Relaxed structures from a DFT study of an adlayer of NH2 on Si-terminated Mo3Si(110)

They can include metastable forms and reference structures, such as a clean host or a free molecule. Learned potentials proposed many of the starting structures, and made any amorphous part.

A slab (H40Mo48N20Si24), relaxed in rev-vdW-DF2 with the first 32 atoms held:
132
Lattice="11.9807 0 0 -3.9936 11.2955 0 0 0 22.5" pbc="T T F"
Si 5.99 0 6
Si 9.984 1.412 6
Si 1.997 2.824 6
Si 5.99 4.236 6
Si -1.997 5.648 6
Si 1.997 7.06 6
Si 5.99 8.472 6
Si -1.997 9.884 6
Mo 0.499 0.706 6.865
Mo 3.494 0.706 6.865
Mo -0.499 3.53 6.865
Mo 8.486 3.53 6.865
Mo 4.493 6.354 6.865
Mo 7.488 6.354 6.865
Mo 0.499 9.178 6.865
Mo 3.494 9.178 6.865
Mo 7.987 0.706 7.729
Mo 5.99 2.118 7.729
Mo 3.994 3.53 7.729
Mo 1.997 4.942 7.729
Mo 0 6.354 7.729
Mo -1.997 7.766 7.729
Mo 7.987 9.178 7.729
Mo 5.99 10.589 7.729
Mo 1.498 2.118 8.594
Mo 10.483 2.118 8.594
Mo 6.489 4.942 8.594
Mo 9.485 4.942 8.594
Mo 2.496 7.766 8.594
Mo 5.491 7.766 8.594
Mo -1.498 10.589 8.594
Mo 1.498 10.589 8.594
Si 4.042 1.446 9.415
Si 0.014 4.283 9.407
Si 3.973 5.623 9.429
Si 8.02 7.084 9.404
Si 3.977 9.935 9.408
Si 7.981 11.269 9.418
Si 7.97 2.804 9.481
Si 0.004 8.433 9.472
Mo 2.546 3.605 10.323
Mo 6.551 9.254 10.307
Mo 9.497 0.687 10.388
Mo 5.477 3.51 10.423
Mo 1.479 6.336 10.435
Mo -1.489 6.377 10.369
Mo -2.513 9.148 10.413
Mo 6.527 0.745 10.488
Mo 2.017 0.753 10.977
Mo 0.056 2.139 10.978
Mo 5.972 6.42 10.978
Mo 4.027 7.83 10.979
Mo -0.015 10.583 10.999
Mo 10.01 3.54 11.083
Mo 7.98 4.97 11.088
Mo 1.989 9.173 11.188
Mo 3.544 5.081 12.02
Mo 4.601 10.463 12.043
Mo 7.618 10.689 12.022
Mo 4.268 2.064 12.124
Mo 0.478 4.727 12.08
Mo 8.274 7.686 12.079
Mo -0.512 7.772 12.166
Mo 7.546 2.219 12.318
Si 1.904 2.715 12.772
Si 5.906 8.39 12.761
Si 6.117 0.08 12.914
H 9.676 3.645 13.149
H 8.238 4.699 13.093
N 8.447 5.769 13.238
H 5.85 6.018 13.244
H 1.931 0.124 13.311
H -0.242 1.738 13.311
N -1.393 4.237 13.253
H -0.068 10.572 13.293
H 3.582 7.351 13.359
N 2.433 9.669 13.387
N 4.411 0.189 13.496
Si -1.731 6.037 13.483
H 3.393 9.287 13.499
N 11.121 0.968 13.636
N 5.271 5.22 13.577
N -2.682 10.647 13.618
N 2.956 6.583 13.657
Si 9.394 1.404 13.826
Si 6.184 3.701 13.799
Si 1.19 6.974 13.817
Si -1.806 9.068 13.885
H -0.909 3.73 14.002
H 7.844 5.903 14.061
N 4.574 2.88 14.2
H 1.893 9.278 14.197
N 5.045 10.949 14.219
N 6.767 1.152 14.256
N 0.925 5.227 14.259
N 8.574 8.298 14.255
H 4.246 0.346 14.506
H 3.809 3.513 14.451
H 4.926 5.54 14.495
H -3.037 10.959 14.536
H 11.487 0.714 14.566
N 1.796 2.524 14.604
H 3.296 6.291 14.587
N 5.765 8.23 14.604
H 7.807 8.877 14.612
H 5.806 10.361 14.574
H 1.696 4.68 14.653
H 6.062 1.625 14.815
H 4.231 10.705 14.786
H 4.507 2.16 14.928
H 0.127 5.174 14.914
H 8.688 7.508 14.9
H 7.477 0.937 14.956
H 2.202 1.666 14.99
H 6.219 7.423 15.043
H 4.829 8.309 15.016
H 0.889 2.665 15.058
N -1.691 6.019 15.282
N 6.92 4.079 15.395
N 1.344 7.868 15.377
N 9.357 2.07 15.516
H 9.568 3.065 15.621
N -1.247 9.278 15.607
H 7.57 3.372 15.754
H 9.555 5.512 15.784
H -1.422 6.867 15.787
H 0.451 8.082 15.831
H -0.381 9.802 15.753
H 1.987 7.479 16.076
H 9.884 1.559 16.232
H 6.291 4.363 16.155
H -1.952 9.652 16.253

A slab (H40Mo48N20Si24), relaxed in rev-vdW-DF2 with the first 32 atoms held:
132
Lattice="11.9807 0 0 -3.9936 11.2955 0 0 0 22.5" pbc="T T F"
Si 5.99 0 6
Si 9.984 1.412 6
Si 1.997 2.824 6
Si 5.99 4.236 6
Si -1.997 5.648 6
Si 1.997 7.06 6
Si 5.99 8.472 6
Si -1.997 9.884 6
Mo 0.499 0.706 6.865
Mo 3.494 0.706 6.865
Mo -0.499 3.53 6.865
Mo 8.486 3.53 6.865
Mo 4.493 6.354 6.865
Mo 7.488 6.354 6.865
Mo 0.499 9.178 6.865
Mo 3.494 9.178 6.865
Mo 7.987 0.706 7.729
Mo 5.99 2.118 7.729
Mo 3.994 3.53 7.729
Mo 1.997 4.942 7.729
Mo 0 6.354 7.729
Mo -1.997 7.766 7.729
Mo 7.987 9.178 7.729
Mo 5.99 10.589 7.729
Mo 1.498 2.118 8.594
Mo 10.483 2.118 8.594
Mo 6.489 4.942 8.594
Mo 9.485 4.942 8.594
Mo 2.496 7.766 8.594
Mo 5.491 7.766 8.594
Mo -1.498 10.589 8.594
Mo 1.498 10.589 8.594
Si 4.043 1.436 9.407
Si 0.012 4.283 9.404
Si 3.978 5.625 9.427
Si 8.024 7.083 9.41
Si 4.017 9.939 9.418
Si 7.966 11.268 9.423
Si 7.973 2.806 9.482
Si -0.034 8.448 9.463
Mo 2.55 3.61 10.317
Mo 6.546 9.251 10.326
Mo 9.473 0.689 10.42
Mo 5.48 3.508 10.423
Mo 1.481 6.333 10.414
Mo -1.481 6.379 10.375
Mo -2.513 9.151 10.418
Mo 6.537 0.747 10.47
Mo 2.006 0.761 10.971
Mo 0.053 2.142 10.972
Mo 5.991 6.413 10.984
Mo 4.034 7.807 10.983
Mo 2.005 9.166 10.983
Mo 10.012 3.545 11.088
Mo 7.983 4.972 11.096
Mo 0.003 10.599 11.066
Mo 3.541 5.089 12.024
Mo 7.613 10.692 12.02
Mo 4.272 2.046 12.093
Mo 0.495 4.741 12.077
Mo 8.299 7.691 12.089
Mo 4.555 10.364 12.146
Mo -0.475 7.803 12.173
Mo 7.549 2.203 12.326
Si 1.92 2.732 12.76
Si 5.928 8.347 12.784
Si 6.156 0.095 12.923
H 9.683 3.681 13.134
H 8.248 4.719 13.132
H 0.096 10.355 13.12
H -0.225 1.834 13.239
N -1.374 4.257 13.24
N 4.411 0.092 13.326
H 1.908 0.172 13.31
N 8.465 5.779 13.269
H 5.726 5.997 13.323
H 3.495 7.488 13.333
H 2.101 9.076 13.352
Si -1.711 6.06 13.485
N 11.168 1.043 13.575
N 5.189 5.164 13.633
N 2.947 6.661 13.631
N 2.781 9.837 13.579
N -2.691 10.676 13.597
Si 9.433 1.416 13.784
Si 6.159 3.674 13.8
Si 1.17 6.996 13.886
Si -1.776 9.13 13.868
H -0.918 3.741 14
H 7.857 5.944 14.082
N 4.581 2.778 14.193
N 5.183 10.957 14.236
H 4.053 0.137 14.297
N 6.8 1.158 14.27
N 0.951 5.236 14.27
N 8.62 8.319 14.253
H 11.56 0.821 14.503
H 3.798 3.363 14.499
H 6 10.416 14.532
H -3.063 10.966 14.516
N 1.811 2.54 14.596
H 1.742 4.698 14.635
H 4.823 5.423 14.563
H 3.343 6.416 14.553
N 5.79 8.189 14.615
H 7.843 8.867 14.637
H 2.944 9.778 14.598
H 7.524 0.883 14.932
H 6.144 1.648 14.873
H 4.553 1.998 14.857
H 0.159 5.115 14.917
H 8.803 7.541 14.903
H 4.468 10.712 14.926
H 2.2 1.677 14.99
H 0.907 2.702 15.05
H 4.846 8.294 14.999
H 6.22 7.377 15.068
N -1.691 6.079 15.272
N 6.899 4.051 15.394
N -1.069 9.634 15.444
N 9.4 2.104 15.469
H 9.532 3.114 15.56
N 1.172 7.631 15.591
H 1.382 8.626 15.701
H 7.559 3.355 15.754
H 9.632 5.547 15.844
H -1.1 6.712 15.81
H -0.487 8.917 15.888
H -1.738 9.979 16.141
H 9.976 1.643 16.182
H 6.277 4.343 16.156
H 1.755 7.112 16.259

A slab (H40Mo48N20Si24), relaxed in rev-vdW-DF2 with the first 32 atoms held:
132
Lattice="11.9807 0 0 -3.9936 11.2955 0 0 0 22.5" pbc="T T F"
Si 5.99 0 6
Si 9.984 1.412 6
Si 1.997 2.824 6
Si 5.99 4.236 6
Si -1.997 5.648 6
Si 1.997 7.06 6
Si 5.99 8.472 6
Si -1.997 9.884 6
Mo 0.499 0.706 6.865
Mo 3.494 0.706 6.865
Mo -0.499 3.53 6.865
Mo 8.486 3.53 6.865
Mo 4.493 6.354 6.865
Mo 7.488 6.354 6.865
Mo 0.499 9.178 6.865
Mo 3.494 9.178 6.865
Mo 7.987 0.706 7.729
Mo 5.99 2.118 7.729
Mo 3.994 3.53 7.729
Mo 1.997 4.942 7.729
Mo 0 6.354 7.729
Mo -1.997 7.766 7.729
Mo 7.987 9.178 7.729
Mo 5.99 10.589 7.729
Mo 1.498 2.118 8.594
Mo 10.483 2.118 8.594
Mo 6.489 4.942 8.594
Mo 9.485 4.942 8.594
Mo 2.496 7.766 8.594
Mo 5.491 7.766 8.594
Mo -1.498 10.589 8.594
Mo 1.498 10.589 8.594
Si 4.039 1.444 9.403
Si 0.012 4.284 9.403
Si 3.968 5.628 9.431
Si 8.022 7.082 9.408
Si 3.982 9.936 9.399
Si 7.978 11.266 9.414
Si 7.972 2.808 9.481
Si 0.006 8.443 9.484
Mo 2.542 3.607 10.32
Mo 6.568 9.251 10.306
Mo 9.499 0.68 10.393
Mo 5.471 3.522 10.418
Mo 1.48 6.328 10.44
Mo -1.484 6.374 10.375
Mo -2.498 9.142 10.418
Mo 6.53 0.755 10.462
Mo 1.999 0.758 10.968
Mo 0.046 2.139 10.972
Mo 5.969 6.419 10.98
Mo 4.031 7.84 10.985
Mo -0.009 10.61 11.042
Mo 10.003 3.537 11.078
Mo 7.977 4.973 11.091
Mo 2.006 9.164 11.173
Mo 3.527 5.075 12.027
Mo 4.565 10.447 12.01
Mo 7.636 10.689 12.014
Mo 4.261 2.066 12.086
Mo 0.468 4.716 12.079
Mo 8.288 7.69 12.085
Mo -0.494 7.749 12.185
Mo 7.525 2.223 12.301
Si 1.89 2.703 12.761
Si 5.913 8.387 12.753
Si 6.198 0.004 12.908
H 9.631 3.631 13.131
H 8.201 4.702 13.113
H -0.019 10.488 13.08
N -1.426 4.21 13.232
H 1.927 0.159 13.312
N 4.422 0.169 13.281
H -0.266 1.691 13.325
N 8.435 5.767 13.254
H 5.827 5.988 13.26
H 3.488 7.323 13.316
Si -1.745 6.016 13.488
N 2.216 9.587 13.475
N 11.096 0.922 13.649
N 5.248 5.194 13.596
N -2.67 10.666 13.606
N 2.908 6.551 13.693
Si 9.364 1.35 13.801
Si 6.158 3.669 13.815
H 3.064 9.123 13.804
Si 1.136 6.896 13.925
Si -1.769 9.11 13.862
H -0.949 3.682 13.97
H 1.391 9.287 14.018
H 7.832 5.932 14.071
N 6.726 1.122 14.25
N 4.544 2.837 14.187
N 4.976 10.901 14.192
H 4.12 0.211 14.271
N 0.888 5.143 14.288
N 8.617 8.319 14.255
H 3.782 3.471 14.44
H 4.904 5.516 14.514
H -3.038 10.961 14.525
H 11.448 0.664 14.585
N 1.787 2.489 14.596
H 3.305 6.319 14.615
N 5.77 8.229 14.592
H 7.858 8.893 14.634
H 5.724 10.299 14.557
H 1.665 4.587 14.659
H 5.962 1.529 14.781
H 4.162 10.706 14.777
H 4.461 2.103 14.899
H 0.083 5.027 14.922
H 8.786 7.539 14.907
H 7.453 1.012 14.961
H 2.223 1.643 14.977
H 0.867 2.579 15.038
H 6.278 7.456 15.032
H 4.828 8.238 14.996
N -1.746 6.028 15.276
N 6.881 4.038 15.417
N -1 9.586 15.411
N 9.298 1.999 15.503
H 9.489 2.998 15.616
N 1.135 7.468 15.67
H 7.512 3.32 15.787
H 9.564 5.497 15.832
H -1.166 6.66 15.827
H -0.421 8.853 15.834
H 1.554 8.378 15.88
H -1.613 9.979 16.134
H 9.825 1.492 16.222
H 6.248 4.337 16.167
H 1.554 6.791 16.319

A slab (H42Mo48N21Si24), relaxed in rev-vdW-DF2 with the first 32 atoms held:
135
Lattice="11.9807 0 0 -3.9936 11.2955 0 0 0 22.5" pbc="T T F"
Si 5.99 0 6
Si 9.984 1.412 6
Si 1.997 2.824 6
Si 5.99 4.236 6
Si -1.997 5.648 6
Si 1.997 7.06 6
Si 5.99 8.472 6
Si -1.997 9.884 6
Mo 0.499 0.706 6.865
Mo 3.494 0.706 6.865
Mo -0.499 3.53 6.865
Mo 8.486 3.53 6.865
Mo 4.493 6.354 6.865
Mo 7.488 6.354 6.865
Mo 0.499 9.178 6.865
Mo 3.494 9.178 6.865
Mo 7.987 0.706 7.729
Mo 5.99 2.118 7.729
Mo 3.994 3.53 7.729
Mo 1.997 4.942 7.729
Mo 0 6.354 7.729
Mo -1.997 7.766 7.729
Mo 7.987 9.178 7.729
Mo 5.99 10.589 7.729
Mo 1.498 2.118 8.594
Mo 10.483 2.118 8.594
Mo 6.489 4.942 8.594
Mo 9.485 4.942 8.594
Mo 2.496 7.766 8.594
Mo 5.491 7.766 8.594
Mo -1.498 10.589 8.594
Mo 1.498 10.589 8.594
Si 7.972 2.793 9.39
Si 0.023 4.261 9.414
Si 3.991 5.623 9.434
Si 4.025 9.906 9.431
Si 7.953 11.262 9.42
Si 4.006 1.427 9.46
Si 7.989 7.117 9.455
Si 0.006 8.45 9.455
Mo 9.445 0.648 10.295
Mo 6.525 0.757 10.289
Mo -1.42 6.41 10.347
Mo 5.455 3.498 10.403
Mo 2.526 3.566 10.366
Mo -2.513 9.152 10.354
Mo 1.482 6.306 10.484
Mo 6.503 9.199 10.526
Mo 1.976 0.693 11.029
Mo 7.989 4.951 10.955
Mo 4.02 7.742 10.973
Mo -0.039 2.113 11.072
Mo 9.944 3.53 11.057
Mo 5.984 6.341 11.124
Mo 2.035 9.197 11.073
Mo 0.01 10.529 11.139
Mo 7.507 2.259 11.999
Mo 4.379 1.982 12.144
Mo 0.311 4.768 12.11
Mo 3.611 5.022 12.092
Mo 8.554 7.64 12.077
Mo 7.539 10.78 12.132
Mo -0.359 7.763 12.21
Mo 4.275 10.651 12.229
Si 9.856 1.516 12.727
Si 9.758 5.433 12.729
Si 5.972 0.118 12.776
N 3.329 8.822 12.81
H 6.637 5.4 12.856
H 0.422 1.741 12.979
H 3.853 7.929 13.009
H -0.391 10.845 13.146
N 0.616 2.78 13.17
Si 2.391 3.107 13.227
N 5.611 5.404 13.207
H 2.137 0.462 13.283
Si 6.417 8.553 13.317
N -0.488 9.791 13.278
N -2.673 11.115 13.463
H 2.643 8.879 13.58
Si -2.122 9.265 13.802
H -0.064 2.924 13.942
H 5.454 6.202 13.85
Si 1.339 6.863 13.89
H 0.326 9.567 13.861
N 7.139 3.204 14.043
Si 5.408 3.758 13.982
N 2.98 6.087 13.96
H 7.867 3.937 14.085
N 7.674 7.458 14.148
N 6.92 10.105 14.102
H 0.846 0.285 14.25
N 0.505 5.325 14.281
H 3.714 6.739 14.277
N -1.171 7.735 14.348
N 4.781 2.123 14.388
H 7.345 6.52 14.381
N 4.478 10.892 14.404
N 10.264 1.925 14.478
N 9.58 5.043 14.492
H 6.002 10.544 14.47
N 1.663 10.773 14.513
H -1.733 6.919 14.594
N 5.212 7.941 14.599
H 5.452 1.437 14.736
H -0.431 5.422 14.691
H 2.97 5.391 14.717
H 8.196 0.508 14.768
H 9.957 4.158 14.837
H 1.055 4.638 14.827
H 4.401 8.535 14.764
H 7.616 9.94 14.843
H 3.917 2.091 14.944
H 7.292 2.589 14.852
H 10.577 1.101 15.005
H 9.443 2.269 14.987
H 8.114 7.873 14.979
H 4.033 10.189 15.001
H 0.794 11.017 14.997
N 2.306 3.167 15.055
H -0.48 7.862 15.109
H 8.936 5.473 15.154
H 2.439 10.907 15.16
H 1.564 8.789 15.416
N 1.446 7.772 15.456
H 5.739 7.932 15.479
N -2.568 9.54 15.546
H 1.568 2.695 15.575
N 4.984 4.467 15.579
H 3.007 3.602 15.661
H 5.252 5.427 15.802
H -2.676 10.48 15.928
H 2.049 7.383 16.185
H -2.099 8.954 16.236
H 5.176 3.87 16.385

A slab (H42Mo48N21Si24), relaxed in rev-vdW-DF2 with the first 32 atoms held:
135
Lattice="11.9807 0 0 -3.9936 11.2955 0 0 0 22.5" pbc="T T F"
Si 5.99 0 6
Si 9.984 1.412 6
Si 1.997 2.824 6
Si 5.99 4.236 6
Si -1.997 5.648 6
Si 1.997 7.06 6
Si 5.99 8.472 6
Si -1.997 9.884 6
Mo 0.499 0.706 6.865
Mo 3.494 0.706 6.865
Mo -0.499 3.53 6.865
Mo 8.486 3.53 6.865
Mo 4.493 6.354 6.865
Mo 7.488 6.354 6.865
Mo 0.499 9.178 6.865
Mo 3.494 9.178 6.865
Mo 7.987 0.706 7.729
Mo 5.99 2.118 7.729
Mo 3.994 3.53 7.729
Mo 1.997 4.942 7.729
Mo 0 6.354 7.729
Mo -1.997 7.766 7.729
Mo 7.987 9.178 7.729
Mo 5.99 10.589 7.729
Mo 1.498 2.118 8.594
Mo 10.483 2.118 8.594
Mo 6.489 4.942 8.594
Mo 9.485 4.942 8.594
Mo 2.496 7.766 8.594
Mo 5.491 7.766 8.594
Mo -1.498 10.589 8.594
Mo 1.498 10.589 8.594
Si 4.033 1.418 9.402
Si 7.962 2.8 9.406
Si 0.011 4.258 9.425
Si 0 8.449 9.449
Si 3.991 9.894 9.426
Si 7.968 11.278 9.413
Si 3.982 5.636 9.461
Si 8 7.064 9.467
Mo 9.442 0.622 10.297
Mo 2.501 3.589 10.335
Mo -1.437 6.403 10.337
Mo 6.553 0.808 10.354
Mo 5.431 3.519 10.396
Mo 1.444 6.326 10.449
Mo -2.499 9.134 10.35
Mo 6.539 9.22 10.388
Mo 2.008 0.731 10.96
Mo 4.01 7.787 11.05
Mo -0.022 2.085 11.072
Mo 9.928 3.487 11.074
Mo 7.938 4.907 11.076
Mo 5.982 6.465 11.13
Mo 1.975 9.211 11.062
Mo -0.031 10.541 11.126
Mo 4.332 1.951 12.032
Mo 7.607 10.638 12.033
Mo 0.35 4.756 12.103
Mo 3.535 5.035 12.092
Mo 8.621 7.6 12.063
Mo 7.616 2.335 12.194
Mo -0.401 7.77 12.249
Mo 4.211 10.617 12.194
Si 5.866 0.045 12.742
Si 9.96 1.395 12.701
Si 9.894 5.438 12.723
H 6.966 5.219 12.836
N 3.417 8.724 12.826
H 0.501 1.698 12.997
H 2.401 8.732 13.137
H -0.734 10.826 13.066
N 0.642 2.747 13.168
Si 2.412 3.092 13.215
N 6.981 4.216 13.234
N -0.647 9.795 13.316
Si 6.262 7.772 13.381
H 1.789 0.387 13.684
Si 5.203 4.192 13.701
H 3.902 8.348 13.674
N 6.752 9.502 13.734
N -2.948 10.974 13.781
H -0.029 2.889 13.942
H 7.737 4.277 13.949
N 2.927 6.123 13.943
Si 1.296 6.888 13.916
Si -2.232 9.163 13.914
H 0.163 9.796 13.961
H 5.874 9.988 14.043
N 4.975 2.437 14.076
H 3.662 6.784 14.238
N 7.734 7.105 14.168
N 7.576 2.028 14.27
N 0.526 5.305 14.3
N 10.409 1.673 14.449
H 5.916 2.065 14.379
N 9.55 4.841 14.439
H 7.699 6.114 14.394
N -1.152 7.693 14.407
N 4.397 10.641 14.35
N 1.557 10.904 14.48
H 7.779 1.102 14.648
H 7.367 9.461 14.562
H -3.491 11.255 14.606
H 9.999 3.945 14.658
H -0.412 5.337 14.704
H 2.881 5.442 14.709
H -1.722 6.889 14.66
H 4.253 2.268 14.778
H 1.098 4.629 14.84
N 5.122 7.684 14.811
H 10.963 0.949 14.915
H 4.049 9.854 14.902
H 4.987 11.226 14.947
H 4.858 0.19 14.958
H 9.596 1.884 15.033
H 7.783 2.766 14.95
H 8.017 7.623 15.012
H 2.438 10.946 15.002
N 2.346 3.138 15.062
H 5.291 6.752 15.235
H -0.475 7.843 15.176
H 9.398 5.378 15.297
H 1.471 8.854 15.332
N 5.404 4.849 15.399
N 1.431 7.833 15.45
H 1.712 2.488 15.532
H 5.371 8.383 15.518
H 3.124 3.353 15.685
N -2.801 9.22 15.653
H 6.071 4.314 15.966
H 4.555 4.941 15.963
H 2.189 7.557 16.078
H -2.999 10.105 16.118
H -2.34 8.6 16.32

A slab (H42Mo48N21Si24), relaxed in rev-vdW-DF2 with the first 32 atoms held:
135
Lattice="11.9807 0 0 -3.9936 11.2955 0 0 0 22.5" pbc="T T F"
Si 5.99 0 6
Si 9.984 1.412 6
Si 1.997 2.824 6
Si 5.99 4.236 6
Si -1.997 5.648 6
Si 1.997 7.06 6
Si 5.99 8.472 6
Si -1.997 9.884 6
Mo 0.499 0.706 6.865
Mo 3.494 0.706 6.865
Mo -0.499 3.53 6.865
Mo 8.486 3.53 6.865
Mo 4.493 6.354 6.865
Mo 7.488 6.354 6.865
Mo 0.499 9.178 6.865
Mo 3.494 9.178 6.865
Mo 7.987 0.706 7.729
Mo 5.99 2.118 7.729
Mo 3.994 3.53 7.729
Mo 1.997 4.942 7.729
Mo 0 6.354 7.729
Mo -1.997 7.766 7.729
Mo 7.987 9.178 7.729
Mo 5.99 10.589 7.729
Mo 1.498 2.118 8.594
Mo 10.483 2.118 8.594
Mo 6.489 4.942 8.594
Mo 9.485 4.942 8.594
Mo 2.496 7.766 8.594
Mo 5.491 7.766 8.594
Mo -1.498 10.589 8.594
Mo 1.498 10.589 8.594
Si 4.027 1.419 9.407
Si 7.971 2.8 9.418
Si 0.011 4.261 9.428
Si 0.012 8.46 9.445
Si 4.001 9.907 9.432
Si 7.941 11.278 9.416
Si 3.979 5.627 9.463
Si 7.982 7.057 9.48
Mo 9.429 0.648 10.321
Mo 6.51 0.813 10.327
Mo 5.446 3.528 10.344
Mo -1.435 6.414 10.33
Mo -2.514 9.121 10.345
Mo 2.477 3.567 10.368
Mo 6.528 9.206 10.387
Mo 1.449 6.32 10.467
Mo 1.98 0.696 10.908
Mo 4.008 7.782 11.043
Mo 0.002 2.089 11.098
Mo 9.957 3.494 11.079
Mo 7.96 4.908 11.075
Mo 1.988 9.237 11.079
Mo -0.036 10.537 11.133
Mo 5.95 6.433 11.2
Mo 4.351 1.963 11.972
Mo 7.547 10.626 12.036
Mo 0.385 4.752 12.121
Mo 3.476 4.988 12.102
Mo 8.611 7.609 12.075
Mo 7.518 2.312 12.237
Mo -0.4 7.824 12.23
Mo 4.195 10.664 12.189
Si 9.965 1.462 12.708
Si 9.948 5.475 12.711
Si 5.887 0.192 12.812
N 3.474 8.761 12.819
H 7.402 5.341 12.909
H 0.787 1.77 12.977
H -0.797 10.852 12.992
H 2.456 8.79 13.133
Si 5.436 4.099 13.236
N 7.225 4.306 13.168
N 0.799 2.777 13.316
N -0.65 9.839 13.294
H 1.685 0.333 13.492
Si 6.271 7.69 13.45
Si 2.505 3.273 13.663
H 3.935 8.421 13.685
N 6.712 9.438 13.735
N -3.006 10.921 13.743
H 7.892 4.124 13.94
N 2.953 6.188 13.899
Si 1.336 6.988 13.854
Si -2.225 9.157 13.913
H 0.053 2.767 14.04
H 0.153 9.918 13.951
N 3.534 1.819 14.065
H 3.706 6.846 14.111
H 5.825 9.956 14.059
N 7.768 7.082 14.234
N 0.546 5.434 14.258
N 4.455 10.632 14.338
N 7.541 2.114 14.386
N 9.731 4.919 14.43
N -1.108 7.736 14.403
H 0.477 0.003 14.55
H 3.062 1.001 14.461
N 10.323 1.766 14.456
H 7.761 6.094 14.48
N 1.564 10.981 14.534
H 7.515 1.129 14.646
H 10.052 3.968 14.641
H -0.409 5.459 14.632
H 7.343 9.438 14.552
H 4.25 2.127 14.743
H 2.912 5.587 14.735
H -1.634 6.905 14.669
H 8.803 0.078 14.943
H 9.411 2.05 14.88
H 6.724 2.517 14.856
H 1.126 4.906 14.929
N 5.149 7.604 14.906
H 4.057 9.891 14.92
H 10.71 0.986 14.997
H 2.457 10.813 15.003
H 5.033 0.355 15.101
N 5.348 4.05 15.06
H 8.07 7.629 15.054
H 9.299 5.351 15.247
H -0.418 7.905 15.156
H 5.18 6.664 15.318
H 1.451 8.957 15.298
N 1.5 7.936 15.379
N 2.258 3.695 15.468
H 4.531 4.483 15.49
H 6.173 4.299 15.612
H 5.446 8.26 15.636
N -2.77 9.237 15.653
H 1.419 3.259 15.866
H 3.034 3.361 16.044
H 2.292 7.693 15.977
H -3.041 10.111 16.101
H -2.284 8.653 16.335

A slab (H42Mo48N21Si24), relaxed in rev-vdW-DF2 with the first 32 atoms held:
135
Lattice="11.9807 0 0 -3.9936 11.2955 0 0 0 22.5" pbc="T T F"
Si 5.99 0 6
Si 9.984 1.412 6
Si 1.997 2.824 6
Si 5.99 4.236 6
Si -1.997 5.648 6
Si 1.997 7.06 6
Si 5.99 8.472 6
Si -1.997 9.884 6
Mo 0.499 0.706 6.865
Mo 3.494 0.706 6.865
Mo -0.499 3.53 6.865
Mo 8.486 3.53 6.865
Mo 4.493 6.354 6.865
Mo 7.488 6.354 6.865
Mo 0.499 9.178 6.865
Mo 3.494 9.178 6.865
Mo 7.987 0.706 7.729
Mo 5.99 2.118 7.729
Mo 3.994 3.53 7.729
Mo 1.997 4.942 7.729
Mo 0 6.354 7.729
Mo -1.997 7.766 7.729
Mo 7.987 9.178 7.729
Mo 5.99 10.589 7.729
Mo 1.498 2.118 8.594
Mo 10.483 2.118 8.594
Mo 6.489 4.942 8.594
Mo 9.485 4.942 8.594
Mo 2.496 7.766 8.594
Mo 5.491 7.766 8.594
Mo -1.498 10.589 8.594
Mo 1.498 10.589 8.594
Si 7.972 2.801 9.401
Si 0.039 4.26 9.422
Si 4.021 9.886 9.425
Si 7.987 11.271 9.427
Si 4.007 1.45 9.459
Si 4.007 5.65 9.455
Si 8.01 7.108 9.482
Si -0.004 8.443 9.462
Mo 9.443 0.632 10.288
Mo 6.527 0.766 10.322
Mo 2.548 3.541 10.33
Mo -1.425 6.368 10.32
Mo 5.473 3.511 10.402
Mo 1.506 6.293 10.44
Mo -2.488 9.15 10.418
Mo 6.53 9.161 10.502
Mo 8.009 4.975 11.021
Mo 4.022 7.792 11.034
Mo 1.967 9.223 11.04
Mo 0.03 10.63 11.02
Mo 2.019 0.691 11.138
Mo -0.05 2.125 11.066
Mo 9.953 3.54 11.057
Mo 5.99 6.359 11.155
Mo 7.53 2.286 11.999
Mo 3.524 5.063 12.036
Mo 0.351 4.789 12.104
Mo -0.305 7.633 12.132
Mo 7.527 10.757 12.06
Mo 8.73 7.605 12.21
Mo 4.176 10.614 12.173
Mo 4.63 2.06 12.261
Si 9.859 1.487 12.702
Si 2.337 2.935 12.836
Si 9.9 5.447 12.825
N 3.281 8.73 12.78
Si 1.809 11.268 12.861
N 5.428 5.474 12.988
N 1.351 0.015 13.054
H 0.138 1.843 13.101
H 2.27 8.702 13.113
H 5.939 4.608 13.154
N 0.604 2.782 13.262
Si 6.273 8.505 13.252
H -0.558 9.922 13.316
H -2.17 10.472 13.365
H 3.802 8.31 13.592
H 5.336 6.023 13.84
H 1.207 0.622 13.867
H 7.791 4.031 13.877
H 7.139 6.338 13.935
N -0.57 9.053 13.874
N 2.935 6.075 13.961
Si 1.25 6.749 14.03
N 7.43 7.313 14.006
N 6.888 10.03 13.988
N 7.524 3.076 14.137
H 0.125 3.179 14.072
N 3.159 2.095 14.21
H 3.624 6.795 14.235
N 4.286 10.85 14.328
N 0.555 5.164 14.399
Si -2.115 8.398 14.402
H 6.047 10.506 14.395
H 2.851 1.173 14.53
N 10.134 1.737 14.502
Si 5.822 2.67 14.479
N 9.785 4.838 14.536
H 0.238 9.107 14.504
N 1.492 10.638 14.539
H 9.867 3.811 14.603
N 5.031 8.106 14.628
H 7.878 0.432 14.674
H 8.274 2.711 14.735
H 2.971 5.406 14.74
H 7.658 9.926 14.688
H 3.664 10.15 14.743
H 11.099 1.593 14.817
H -0.42 5.139 14.76
H 0.552 10.943 14.822
H 9.6 1.021 15.016
H 3.484 2.683 14.991
H 1.148 4.564 14.989
H 7.731 7.498 14.971
H 4.726 4.804 15.078
H 8.993 5.149 15.103
H 4.858 8.953 15.178
H 2.11 11.133 15.192
H 5.461 7.445 15.279
N 5.007 3.917 15.48
N -2.798 9.676 15.527
H -2.425 10.623 15.48
N 1.393 7.529 15.631
H 1.852 8.446 15.642
H -1.654 6.326 15.657
N -1.895 7.31 15.754
N 6.244 1.616 15.888
H 0.489 7.638 16.1
H 5.44 1.276 16.423
H 5.339 4.049 16.436
H 6.816 2.155 16.548
H -2.874 9.407 16.508
H -1.68 7.686 16.675
